Relaxed crystal structures

NiAsO4 (P21/c), relaxed in r2SCAN+U:
{"group": "P2_1/c", "cell": {"a": 5.657, "b": 4.492, "c": 5.22, "beta": 122.12}, "sites": [["Ni", "2a", 0, 0, 0], ["As", "2b", 0.5, 0, 0], ["O", "4e", 0.1653, 0.3305, 0.3095], ["O", "4e", 0.3584, 0.8012, 0.196]]}

NiAs2O6 (P42/mnm), relaxed in r2SCAN+U:
{"group": "P4_2/mnm", "cell": {"a": 4.433, "c": 8.597}, "sites": [["Ni", "2a", 0, 0, 0], ["As", "4e", 0, 0, 0.3316], ["O", "4f", 0.3177, 0.3177, 0], ["O", "8j", 0.2978, 0.2978, 0.3222]]}
